Relaxed structures from a DFT study of an O vacancy near the interface of HfO2/SiO2 on Si(001)

They can include metastable forms and reference structures, such as a clean host or a free molecule. Learned potentials proposed many of the starting structures, and made any amorphous part.

A reaction's end (H5Hf33O129Si122, charge +1), relaxed in r2SCAN:
289
Lattice="10.8885 0 0 0 10.8885 0 1.0762 -0.3654 37.9438" pbc="T T T"
O 2.873 2.734 0.104
O 8.337 8.119 0.149
Si 9.474 9.282 0.243
Si 4.051 3.859 0.278
Si 1.615 1.735 0.405
Si 2.02 7.059 0.361
Si 4.119 9.393 0.402
Si 7.218 6.984 0.478
Si 7.523 1.806 0.567
Si 9.194 3.582 0.592
Si 0.255 8.158 1.523
Si 2.845 0.055 1.602
Si 5.686 2.787 1.647
Si 8.497 0.024 1.703
Si 3.042 5.469 1.703
Si 5.649 8.202 1.727
Si 0.12 2.769 1.834
Si 8.322 5.394 1.778
Si 4.284 1.383 2.969
Si 9.798 6.803 2.982
Si 1.543 9.537 2.986
Si 7.047 9.577 3.036
Si 6.942 4.113 3.147
Si 1.575 4.164 3.057
Si 4.358 6.809 3.113
Si 9.801 1.301 3.179
Si 5.642 0.031 4.375
Si 2.94 2.744 4.367
Si 8.364 2.712 4.428
Si 0.227 5.496 4.427
Si 2.925 8.193 4.373
Si 8.417 8.171 4.359
Si 5.658 5.473 4.524
Si 0.27 10.842 4.483
Si 1.618 1.377 5.781
Si 6.994 1.369 5.773
Si 4.263 4.086 5.793
Si 9.746 4.097 5.765
Si 7.07 6.841 5.796
Si 1.581 6.85 5.773
Si 4.296 9.546 5.755
Si 9.747 9.503 5.787
Si 8.372 0.001 7.107
Si 0.224 2.732 7.125
Si 5.648 2.733 7.131
Si 2.921 5.475 7.128
Si 5.672 8.194 7.132
Si 2.962 0.021 7.153
Si 8.403 5.453 7.156
Si 0.216 8.163 7.156
Si 4.325 1.382 8.52
Si 9.726 1.364 8.472
Si 1.572 4.118 8.488
Si 7.009 4.086 8.494
Si 4.304 6.812 8.489
Si 9.754 6.811 8.533
Si 1.58 9.531 8.496
Si 7.037 9.55 8.5
Si 11.065 -0.019 9.828
Si 8.355 2.709 9.85
Si 2.964 2.786 9.834
Si 5.701 0.025 9.868
Si 5.656 5.448 9.861
Si 11.107 5.445 9.883
Si 2.958 8.181 9.856
Si 8.376 8.18 9.876
Si 1.571 1.381 11.075
Si 9.692 4.086 11.195
Si 1.592 6.822 11.221
Si 6.996 6.819 11.225
Si 4.36 9.536 11.201
Si 7.034 1.36 11.288
Si 4.324 4.106 11.274
Si 9.713 9.538 11.269
Si 2.973 0.086 12.408
Si 11.068 2.657 12.434
Si 2.97 5.513 12.611
Si 8.347 5.463 12.577
Si 5.684 8.18 12.639
Si 11.116 8.174 12.584
Si 8.335 -0.038 12.7
Si 5.683 2.728 12.661
Si 1.533 4.039 13.72
Si 1.674 9.607 13.756
Si 4.285 1.311 13.941
Si 9.792 1.327 13.931
Si 9.739 6.814 13.941
Si 7.02 4.121 14.03
Si 4.256 6.915 14.06
Si 7.005 9.484 14.163
Si 2.626 2.512 15.074
Si 10.942 5.18 15.083
Si 0.561 0.185 15.173
Si 8.735 2.972 15.19
Si 3.28 8.771 15.234
Si 5.856 5.76 15.32
Si 5.096 10.399 15.253
Si 8.239 7.844 15.464
O 1.573 1.387 15.635
O 9.849 4.083 15.704
O 7.06 6.763 15.783
H 0.841 5.805 16.17
O 3.057 3.331 16.418
O 8.173 2.192 16.518
O 11.191 10.245 16.576
H 5.371 -0.057 16.655
O 5.131 5.393 16.74
O 2.486 8.647 16.705
O 8.905 8.095 16.962
Si 1.273 9.355 17.54
O 6.455 3.511 17.942
Si 7.855 2.702 18.013
Si 2.588 3.381 17.96
O 10.025 5.908 18.011
O 1.06 3.966 18.097
Si 5.307 4.631 18.138
Si 9.78 7.5 18.195
O 11.214 8.245 18.247
O 9.209 3.467 18.527
O 2.682 1.897 18.582
Si 10.491 4.484 18.645
O 3.815 4.213 18.656
O 1.943 10.256 18.713
O 7.479 1.47 18.971
O 5.945 5.547 19.325
Si 2.061 0.761 19.522
O 8.99 7.725 19.637
O 0.569 1.301 19.915
O 6.691 10.054 19.998
O 10.711 4.726 20.231
Si 7.547 0.536 20.264
O 9.139 0.255 20.492
Si 6.371 5.151 20.833
O 2.921 0.573 20.882
Si 10.405 1.038 21.082
O 7.817 4.509 21.148
Si 9.182 7.971 21.226
Hf 6.004 8.766 21.291
O 5.264 4.118 21.462
O 6.361 6.624 21.546
O 10.34 8.947 21.599
O 7.072 1.206 21.653
O 3.248 5.734 21.71
Hf 9.721 4.468 21.834
O 4.15 8.219 21.918
O 10.043 2.413 21.953
O 9.309 6.566 22.094
O 1.545 7.691 22.137
O 7.841 8.536 22.07
O 2.793 3.137 22.192
Si 3.87 4.328 22.215
O 11.074 0.279 22.358
Si 3.003 7.174 22.377
O 5.44 10.226 22.584
Hf 3.085 1.019 22.788
Hf 0.673 9.212 23.115
O 11.27 4.862 23.181
Hf 7.573 6.606 23.342
O 2.569 9.93 23.305
Hf 6.574 0.837 23.527
O 4.877 1.93 23.531
O 1.553 1.81 23.783
O 6.454 4.973 23.844
O 3.834 4.533 23.889
Hf 10.4 1.528 23.983
O 8.384 1.994 24.02
O 8.851 4.883 24.029
O 3.332 7.19 24.059
O 5.875 7.587 24.069
Hf 4.446 9.17 24.105
Hf 1.798 3.828 24.182
O 11.45 7.796 24.643
O 10.507 10.55 24.724
Hf 10.432 6.025 24.801
O 8.719 7.437 24.828
O 6.196 10.143 24.925
O 3.682 0.357 25.029
Hf 7.496 3.602 25.035
Hf 5.017 5.905 24.987
O 10.955 3.106 25.265
O 6.528 1.688 25.532
O 1.376 5.48 25.507
Hf 4.49 2.252 25.619
O 2.671 3.008 25.919
O 5.564 4.005 25.997
Hf 2.161 7.344 25.988
O 3.746 8.8 26.04
O 6.651 6.244 26.326
H 8.402 10.39 26.346
O 3.74 6.036 26.506
Hf 6.524 -0.141 26.809
O 1.358 0.775 26.794
O 9.894 6.112 26.781
Hf 8.255 7.513 26.791
O 1.287 9.168 26.782
Hf 10.413 10.417 26.764
Hf 2.943 10.506 26.839
O 7.995 3.795 26.929
O 9.872 1.478 27.001
Hf 0.917 2.714 27.164
O 4.65 0.962 27.297
O 6.732 8.866 27.525
O 9.809 8.581 27.567
Hf 6.46 4.915 27.909
O 1.952 7.013 28.058
O 7.206 1.167 28.208
O 10.365 3.843 28.227
O 2.207 3.865 28.302
Hf 8.829 2.445 28.369
O 4.86 3.728 28.549
Hf 3.33 5.557 28.492
O 8 6.233 28.538
Hf 9.87 5.679 28.835
O 5.211 6.439 28.811
O 2.691 9.777 28.817
Hf 11.66 8.625 28.869
O 10.648 10.463 28.887
Hf 5.569 1.953 29.223
O 0.969 1.907 29.335
Hf 5.809 8.36 29.343
O 7.306 3.519 29.408
O 5.356 10.444 29.452
O 3.739 1.508 29.904
O 10.849 7.068 29.873
Hf 2.386 3.023 30.176
O 9.287 1.905 30.272
O 2.837 5.182 30.366
O 7.388 8.238 30.369
Hf 3.573 10.345 30.462
Hf 10.93 0.547 30.599
O 9.57 4.65 30.747
O 4.446 8.505 30.843
O 0.955 9.359 30.823
O 5.884 2.485 31.242
Hf 7.943 3.243 31.415
O 1.964 0.858 31.588
O 1.088 3.668 31.668
Si 7.721 8.419 31.941
O 3.567 3.437 32.005
Si 10.619 4.494 31.97
O 7.08 4.939 32.052
Hf 11.176 7.925 32.132
O 2.418 7.256 32.232
O 9.187 7.857 32.179
O 9.896 0.082 32.265
O 7.469 9.965 32.319
Si 4.852 2.622 32.515
Hf 2.568 5.224 32.456
O 11.27 5.861 32.504
O 7.842 1.712 32.633
O 6.508 7.598 32.745
O 3.24 9.859 32.657
Si 8.432 0.246 32.934
O 4.266 1.153 32.885
O 4.729 5.959 32.917
Si 2.767 0.491 32.979
Hf 4.08 7.984 32.952
O 9.779 3.619 33.071
Si 6.384 5.942 33.083
O 5.457 3.344 33.84
O 11.194 8.747 33.901
O 1.937 0.783 34.294
O 2.419 5.231 34.402
O 7.2 5.837 34.485
O 8.29 0.074 34.551
Si 9.999 3.451 34.746
O 3.429 7.631 34.786
O 11.524 2.888 35.053
O 8.794 2.524 35.244
O 9.26 7.482 35.198
O 3.497 2.553 35.297
O 9.656 4.935 35.27
Si 10.747 8.167 35.349
Si 1.972 1.957 35.435
Si 5.126 2.808 35.374
Si 2.443 6.48 35.434
O 6.21 1.576 35.489
Si 8.493 6.075 35.464
Si 7.822 1.252 35.562
O 11.827 7.018 35.691
O 5.456 3.812 36.609
O 10.801 9.249 36.579
O 1.883 1.262 36.889
O 2.869 5.909 36.887
O 7.867 6.013 36.954
O 8.159 0.796 37.057
H 5.844 9.6 37.133
H 10.742 3.627 37.196
O 4.114 7.893 37.856

A reaction's end (H5Hf33O129Si122, charge +1), relaxed in r2SCAN:
289
Lattice="10.8885 0 0 0 10.8885 0 1.0762 -0.3654 37.9438" pbc="T T T"
O 2.876 2.743 0.113
O 8.338 8.123 0.149
Si 9.475 9.286 0.246
Si 4.055 3.867 0.277
Si 1.616 1.751 0.422
Si 2.018 7.064 0.372
Si 4.116 9.399 0.403
Si 7.216 6.99 0.475
Si 7.527 1.812 0.565
Si 9.199 3.589 0.595
Si 0.254 8.164 1.529
Si 2.844 0.062 1.605
Si 5.69 2.792 1.645
Si 8.499 0.031 1.704
Si 3.046 5.475 1.708
Si 5.649 8.209 1.726
Si 0.119 2.782 1.848
Si 8.322 5.401 1.776
Si 4.286 1.389 2.969
Si 9.796 6.808 2.984
Si 1.544 9.544 2.989
Si 7.049 9.584 3.036
Si 6.944 4.119 3.146
Si 1.578 4.173 3.064
Si 4.361 6.817 3.116
Si 9.8 1.306 3.183
Si 5.644 0.037 4.375
Si 2.942 2.749 4.369
Si 8.364 2.718 4.429
Si 0.227 5.504 4.43
Si 2.927 8.199 4.375
Si 8.417 8.177 4.36
Si 0.271 -0.041 4.486
Si 5.66 5.478 4.524
Si 1.62 1.382 5.782
Si 6.995 1.374 5.773
Si 4.266 4.092 5.794
Si 9.747 4.102 5.766
Si 7.071 6.846 5.797
Si 1.582 6.857 5.774
Si 9.748 9.508 5.788
Si 4.298 9.552 5.755
Si 8.373 0.006 7.107
Si 0.226 2.737 7.125
Si 5.649 2.739 7.132
Si 2.922 5.481 7.127
Si 5.673 8.199 7.131
Si 2.963 0.026 7.154
Si 8.405 5.458 7.156
Si 0.217 8.169 7.157
Si 4.327 1.387 8.518
Si 9.728 1.369 8.472
Si 1.574 4.123 8.486
Si 7.01 4.091 8.493
Si 4.305 6.817 8.488
Si 9.756 6.816 8.532
Si 1.581 9.536 8.496
Si 7.038 9.555 8.499
Si 11.066 -0.015 9.828
Si 8.356 2.713 9.849
Si 2.966 2.79 9.832
Si 5.703 0.03 9.866
Si 11.109 5.45 9.881
Si 5.658 5.452 9.86
Si 2.96 8.185 9.856
Si 8.377 8.184 9.874
Si 1.574 1.386 11.071
Si 9.694 4.091 11.193
Si 1.593 6.825 11.219
Si 6.998 6.824 11.222
Si 4.362 9.541 11.199
Si 7.035 1.363 11.286
Si 4.326 4.109 11.272
Si 9.714 9.541 11.267
Si 2.975 0.09 12.405
Si 11.071 2.661 12.43
Si 2.971 5.516 12.608
Si 8.35 5.469 12.574
Si 5.687 8.184 12.636
Si 11.116 8.177 12.582
Si 8.336 -0.036 12.698
Si 5.684 2.731 12.658
Si 1.534 4.042 13.717
Si 1.677 9.609 13.75
Si 4.287 1.314 13.938
Si 9.796 1.328 13.924
Si 9.74 6.819 13.942
Si 7.023 4.125 14.024
Si 4.26 6.917 14.054
Si 7.006 9.487 14.162
Si 2.625 2.513 15.07
Si 10.944 5.183 15.081
Si 0.563 0.185 15.167
Si 8.739 2.974 15.18
Si 3.283 8.771 15.227
Si 5.859 5.761 15.313
Si 5.097 10.401 15.251
Si 8.239 7.847 15.466
O 1.573 1.387 15.631
O 9.851 4.084 15.7
O 7.06 6.765 15.784
H 0.843 5.807 16.169
O 3.053 3.332 16.414
O 8.174 2.189 16.504
O 11.191 10.242 16.568
H 5.369 -0.055 16.654
O 5.129 5.384 16.727
O 2.486 8.642 16.696
O 8.901 8.099 16.966
Si 1.275 9.351 17.531
O 6.442 3.491 17.928
Si 7.85 2.694 17.998
Si 2.579 3.382 17.955
O 10.02 5.909 18.005
O 1.052 3.967 18.09
Si 5.303 4.619 18.123
Si 9.78 7.501 18.195
O 11.217 8.242 18.241
O 9.196 3.47 18.518
O 2.669 1.9 18.578
O 3.81 4.212 18.649
Si 10.482 4.483 18.637
O 1.949 10.252 18.702
O 7.488 1.456 18.952
O 5.953 5.534 19.304
Si 2.056 0.755 19.514
O 9.002 7.726 19.643
O 11.449 1.278 19.914
O 6.677 10.054 19.996
O 10.699 4.719 20.223
Si 7.541 0.532 20.253
O 9.128 0.241 20.498
Si 6.355 5.147 20.819
O 2.924 0.569 20.868
Si 10.398 1.023 21.084
O 7.801 4.521 21.167
Si 9.184 7.965 21.234
Hf 5.991 8.774 21.298
O 5.248 4.113 21.442
O 6.329 6.619 21.533
O 7.056 1.22 21.629
O 10.333 8.941 21.63
O 3.239 5.741 21.693
Hf 9.717 4.448 21.829
O 10.043 2.402 21.946
O 4.149 8.219 21.93
O 9.317 6.554 22.095
O 1.549 7.697 22.148
O 7.828 8.516 22.06
O 2.784 3.133 22.173
Si 3.854 4.33 22.193
O 11.064 0.269 22.364
Si 3.005 7.173 22.387
O 5.4 10.245 22.578
Hf 3.117 1.011 22.767
Hf 0.69 9.22 23.127
O 11.271 4.841 23.164
Hf 7.552 6.565 23.304
O 2.589 9.944 23.326
Hf 6.554 0.844 23.499
O 4.864 1.934 23.536
O 1.58 1.782 23.778
O 3.821 4.544 23.863
O 6.441 4.947 23.852
Hf 10.414 1.512 23.989
O 8.393 1.963 24.016
O 8.849 4.853 24.015
O 3.33 7.183 24.067
O 5.871 7.558 24.08
Hf 4.459 9.17 24.143
Hf 1.809 3.803 24.171
Hf 10.443 6.028 24.744
O 11.448 7.811 24.651
O 8.706 7.396 24.782
O 10.565 10.55 24.763
O 6.319 10.098 24.866
Hf 7.487 3.574 25.027
Hf 4.991 5.881 24.983
O 3.789 0.3 25.076
O 10.967 3.07 25.268
O 6.539 1.661 25.528
O 1.367 5.471 25.481
Hf 4.5 2.218 25.691
O 2.671 3.017 25.9
O 5.564 3.989 26.016
Hf 2.144 7.321 26.017
O 3.69 8.777 26.048
O 6.633 6.238 26.342
O 3.734 6.018 26.514
Hf 7.032 -0.237 26.644
O 9.931 6.199 26.741
Hf 8.195 7.443 26.713
O 1.394 0.75 26.809
Hf 10.417 10.394 26.787
O 7.999 3.785 26.911
O 1.208 9.102 26.882
Hf 3.011 10.527 26.885
O 9.886 1.436 27.017
Hf 0.947 2.7 27.169
O 4.426 1.138 27.422
O 6.763 8.884 27.534
Hf 6.473 4.887 27.944
O 9.713 8.386 27.977
O 1.972 6.963 28.086
O 7.194 1.129 28.162
O 10.361 3.867 28.198
O 2.213 3.854 28.309
Hf 8.823 2.447 28.361
Hf 3.394 5.519 28.515
O 8.041 6.165 28.533
O 4.858 3.77 28.609
H 9.215 8.837 28.68
Hf 9.938 5.731 28.812
O 5.243 6.482 28.812
O 2.798 9.721 28.837
O 10.66 10.383 28.923
Hf 0.943 8.594 28.963
Hf 5.525 1.86 29.189
O 0.969 1.893 29.336
Hf 5.78 8.432 29.344
O 7.301 3.477 29.391
O 5.359 10.521 29.596
O 3.707 1.509 29.987
O 10.963 7.049 29.971
Hf 2.38 3.031 30.19
O 9.295 1.894 30.255
O 7.41 8.298 30.312
O 2.84 5.187 30.378
Hf 3.557 10.365 30.546
Hf 10.933 0.552 30.61
O 9.575 4.665 30.726
O 4.456 8.518 30.883
O 1.077 9.376 30.87
O 5.875 2.477 31.234
Hf 7.925 3.233 31.394
O 1.929 0.866 31.647
O 1.078 3.682 31.666
Si 7.733 8.428 31.901
O 3.558 3.442 32.02
Si 10.605 4.509 31.964
O 7.08 4.928 32.041
O 9.206 7.879 32.123
Hf 11.202 7.913 32.137
O 9.891 0.066 32.254
O 2.426 7.25 32.253
O 7.466 9.961 32.316
Si 4.849 2.617 32.506
Hf 2.559 5.217 32.472
O 11.263 5.859 32.543
O 7.849 1.707 32.62
O 6.535 7.584 32.693
O 3.236 9.86 32.713
Si 8.427 0.242 32.93
O 4.248 1.155 32.896
O 4.741 5.964 32.93
Si 2.75 0.493 33.026
Hf 4.086 7.979 32.973
O 9.771 3.625 33.062
Si 6.396 5.941 33.067
O 5.454 3.336 33.836
O 11.193 8.747 33.906
O 1.927 0.776 34.344
O 2.429 5.23 34.417
O 8.286 0.077 34.547
O 7.207 5.848 34.473
Si 9.993 3.458 34.737
O 3.434 7.629 34.807
O 11.52 2.9 35.052
O 8.79 2.528 35.235
O 9.261 7.488 35.196
O 3.492 2.56 35.306
O 9.652 4.939 35.269
Si 5.123 2.81 35.371
Si 2.445 6.479 35.449
Si 10.749 8.169 35.353
O 6.208 1.578 35.492
Si 1.964 1.974 35.456
Si 8.493 6.082 35.461
Si 7.821 1.256 35.56
O 11.827 7.016 35.696
O 5.456 3.816 36.607
O 10.805 9.251 36.582
O 1.869 1.292 36.915
O 2.862 5.907 36.903
O 7.863 6.022 36.95
O 8.166 0.802 37.054
H 5.837 9.605 37.131
H 10.751 3.634 37.2
O 4.111 7.897 37.861

A reaction's end (H5Hf33O129Si122, charge +1), relaxed in r2SCAN:
289
Lattice="10.8885 0 0 0 10.8885 0 1.0762 -0.3654 37.9438" pbc="T T T"
O 2.853 2.739 0.083
O 8.322 8.112 0.131
Si 4.036 3.861 0.242
Si 9.452 9.281 0.243
Si 1.604 1.737 0.409
Si 2.009 7.076 0.365
Si 4.11 9.406 0.398
Si 7.199 6.978 0.453
Si 7.514 1.805 0.572
Si 9.185 3.583 0.588
Si 0.241 8.168 1.522
Si 2.837 0.064 1.603
Si 5.671 2.796 1.63
Si 8.487 0.025 1.707
Si 3.037 5.474 1.686
Si 5.641 8.204 1.713
Si 0.111 2.776 1.834
Si 8.31 5.399 1.763
Si 4.276 1.395 2.964
Si 1.57 4.173 3.048
Si 9.784 6.807 2.974
Si 1.533 9.545 2.983
Si 7.036 9.577 3.032
Si 6.931 4.12 3.133
Si 4.352 6.811 3.102
Si 9.794 1.304 3.178
Si 5.635 0.039 4.367
Si 8.353 2.719 4.417
Si 2.933 2.755 4.363
Si 0.22 5.505 4.418
Si 2.919 8.198 4.363
Si 8.409 8.177 4.356
Si 0.265 -0.039 4.482
Si 5.652 5.479 4.516
Si 4.289 9.553 5.746
Si 1.613 1.387 5.777
Si 6.988 1.377 5.765
Si 4.258 4.095 5.789
Si 9.738 4.104 5.755
Si 7.063 6.847 5.792
Si 1.574 6.859 5.764
Si 9.742 9.51 5.783
Si 2.958 0.029 7.148
Si 8.369 0.012 7.1
Si 0.217 2.742 7.118
Si 5.641 2.739 7.126
Si 2.918 5.489 7.121
Si 5.667 8.204 7.124
Si 8.399 5.46 7.151
Si 0.215 8.172 7.152
Si 4.322 1.385 8.517
Si 9.722 1.375 8.468
Si 1.569 4.13 8.475
Si 7.001 4.094 8.486
Si 4.299 6.827 8.487
Si 9.753 6.819 8.525
Si 1.578 9.542 8.493
Si 7.034 9.561 8.489
Si 11.064 -0.008 9.825
Si 8.346 2.717 9.843
Si 2.959 2.797 9.821
Si 5.701 0.027 9.867
Si 5.654 5.461 9.855
Si 11.111 5.457 9.874
Si 2.96 8.2 9.861
Si 8.376 8.194 9.863
Si 1.571 1.396 11.068
Si 9.687 4.1 11.176
Si 1.593 6.836 11.218
Si 6.998 6.838 11.212
Si 4.368 9.546 11.219
Si 7.031 1.362 11.286
Si 4.316 4.117 11.261
Si 9.711 9.548 11.263
Si 2.985 0.118 12.408
Si 11.051 2.666 12.417
Si 5.674 2.739 12.644
Si 2.971 5.526 12.606
Si 8.361 5.493 12.555
Si 11.115 8.189 12.581
Si 8.333 -0.038 12.702
Si 5.697 8.175 12.659
Si 1.507 4.063 13.687
Si 1.689 9.621 13.733
Si 9.789 1.332 13.926
Si 9.742 6.83 13.949
Si 4.283 1.349 13.961
Si 7.029 4.141 13.974
Si 4.275 6.89 14.082
Si 7.021 9.483 14.186
Si 2.594 2.566 15.06
Si 10.928 5.183 15.09
Si 0.574 0.194 15.152
Si 8.71 2.99 15.153
Si 3.306 8.774 15.195
Si 5.105 10.416 15.245
Si 5.886 5.718 15.34
Si 8.255 7.828 15.509
O 1.567 1.412 15.613
O 9.821 4.091 15.678
O 7.056 6.761 15.802
H 0.793 5.781 16.217
O 2.922 3.492 16.367
O 8.065 2.247 16.457
O 11.209 10.23 16.543
H 5.359 -0.064 16.658
O 2.519 8.638 16.663
O 5.256 5.229 16.766
O 8.931 8.009 17.017
Si 1.302 9.334 17.491
Si 2.539 3.419 17.933
Si 7.872 2.627 18.01
O 6.414 3.327 18.164
Si 5.324 4.52 18.202
O 10.056 5.883 18.244
O 11.284 8.2 18.199
O 2.646 1.867 18.346
O 1.049 4 18.257
Si 9.841 7.48 18.259
O 9.191 3.448 18.468
O 3.798 4.165 18.661
O 1.959 10.233 18.669
Si 10.453 4.417 18.83
O 7.748 1.276 18.862
Si 2.068 0.791 19.372
O 5.903 5.48 19.384
O 9.142 7.849 19.712
O 0.573 1.338 19.789
O 6.801 10 19.975
Si 7.7 0.454 20.229
O 10.525 4.429 20.44
O 9.262 0.093 20.597
O 3.021 0.712 20.683
Si 6.291 5.103 20.912
Si 10.574 0.908 21.06
O 7.702 4.407 21.217
Hf 6.054 8.725 21.235
Si 9.237 7.91 21.318
O 7.119 1.273 21.5
O 5.168 4.061 21.537
O 6.286 6.59 21.596
O 3.263 5.781 21.823
O 0.757 0.121 22.022
O 4.192 8.298 21.993
O 10.251 8.894 21.998
O 10.114 2.129 22.059
Hf 9.495 4.201 22.071
O 9.273 6.454 22.07
O 7.834 8.445 22.057
O 2.64 3.224 22.247
O 1.633 7.806 22.22
Si 3.801 4.339 22.31
Si 3.064 7.236 22.456
Hf 2.689 1.091 22.578
O 5.749 10.114 22.632
Hf 0.777 9.313 23.233
O 11.109 4.788 23.299
Hf 6.605 0.947 23.372
Hf 7.591 6.718 23.379
O 2.759 10.153 23.574
O 4.439 1.604 23.685
O 8.44 2.75 23.706
O 1.248 1.849 23.787
O 6.371 5.083 23.811
O 3.813 4.462 23.989
O 8.784 5.166 24.137
O 3.392 7.225 24.131
Hf 4.551 9.221 24.104
Hf 10.074 1.552 24.218
Hf 1.67 3.792 24.232
O 5.932 7.681 24.225
O 8.209 0.256 24.335
O 10.76 10.551 24.72
Hf 10.468 6.146 24.817
O 8.783 7.583 24.84
O 11.537 7.891 24.772
Hf 5.008 5.98 25.026
Hf 7.465 3.882 25.059
O 5.733 10.494 25.116
O 6.536 2.004 25.263
O 10.825 3.03 25.479
O 1.399 5.527 25.514
Hf 4.499 2.466 25.554
O 2.6 3.015 25.912
O 5.494 4.147 26.083
Hf 2.214 7.4 26.075
O 3.677 9.038 26.059
H 8.726 9.599 26.118
Hf 7.288 -0.002 26.245
O 6.756 6.232 26.311
O 3.79 6.155 26.582
O 9.319 1.071 26.696
Hf 10.511 10.237 26.724
O 9.885 6.064 26.759
Hf 8.29 7.617 26.781
O 1.348 0.759 26.86
O 7.96 3.827 26.993
O 1.356 9.147 26.961
O 4.313 1.221 27.143
Hf 1.015 2.73 27.248
Hf 2.958 10.528 27.223
O 6.862 9.054 27.424
O 9.929 8.429 27.695
O 7.002 1.173 27.913
Hf 6.484 4.984 27.968
Hf 8.717 2.328 28.243
O 10.288 3.672 28.172
O 2.015 7.047 28.152
O 2.185 3.966 28.334
O 4.833 3.857 28.607
Hf 3.411 5.621 28.584
O 8.022 6.241 28.596
Hf 9.858 5.574 28.772
O 5.263 6.594 28.81
O 10.634 10.483 28.817
Hf 11.601 8.529 28.962
Hf 5.478 1.939 29.063
O 2.624 9.805 29.056
Hf 5.881 8.552 29.215
O 0.964 1.919 29.333
O 7.257 3.39 29.344
O 5.309 10.582 29.411
O 3.666 1.541 29.851
O 10.861 6.887 29.881
O 9.181 1.785 30.151
Hf 2.368 3.058 30.185
O 7.422 8.388 30.295
O 2.877 5.181 30.423
Hf 10.868 0.513 30.563
Hf 3.673 10.434 30.609
O 9.536 4.534 30.724
O 4.557 8.607 30.85
O 11.567 9.302 30.866
O 5.817 2.42 31.156
Hf 7.881 3.155 31.343
O 1.897 0.774 31.586
O 1.059 3.64 31.667
Si 7.687 8.399 31.894
O 3.509 3.374 32.03
Si 10.566 4.433 31.966
O 7.035 4.853 32.007
O 2.387 7.207 32.203
O 9.12 7.766 32.158
Hf 11.099 7.848 32.176
O 9.851 0.125 32.258
Si 4.815 2.538 32.45
O 7.445 9.914 32.379
Hf 2.519 5.175 32.492
O 11.214 5.79 32.541
O 7.758 1.67 32.61
O 6.472 7.527 32.63
O 4.202 1.036 32.732
O 3.152 9.782 32.692
Si 8.395 0.23 32.941
O 4.707 5.897 32.913
Hf 4.069 7.924 32.896
Si 2.672 0.416 32.988
Si 6.367 5.887 33.028
O 9.752 3.546 33.071
O 5.428 3.219 33.791
O 11.131 8.753 33.899
O 1.89 0.748 34.313
O 2.405 5.217 34.431
O 7.198 5.821 34.428
O 8.286 0.072 34.561
Si 9.968 3.424 34.743
O 3.438 7.613 34.753
O 11.497 2.864 35.056
O 9.637 4.919 35.247
O 9.244 7.464 35.194
O 3.473 2.5 35.265
O 8.753 2.52 35.262
Si 5.102 2.756 35.347
Si 1.939 1.934 35.442
Si 8.472 6.056 35.437
Si 2.445 6.49 35.434
Si 10.721 8.167 35.355
O 6.185 1.529 35.506
Si 7.803 1.233 35.579
O 11.828 7.037 35.674
O 5.427 3.79 36.561
O 10.777 9.252 36.578
O 1.86 1.251 36.899
O 2.86 5.928 36.89
O 7.841 6.004 36.927
O 8.15 0.776 37.07
H 5.83 9.616 37.128
H 10.732 3.624 37.19
O 4.098 7.912 37.853
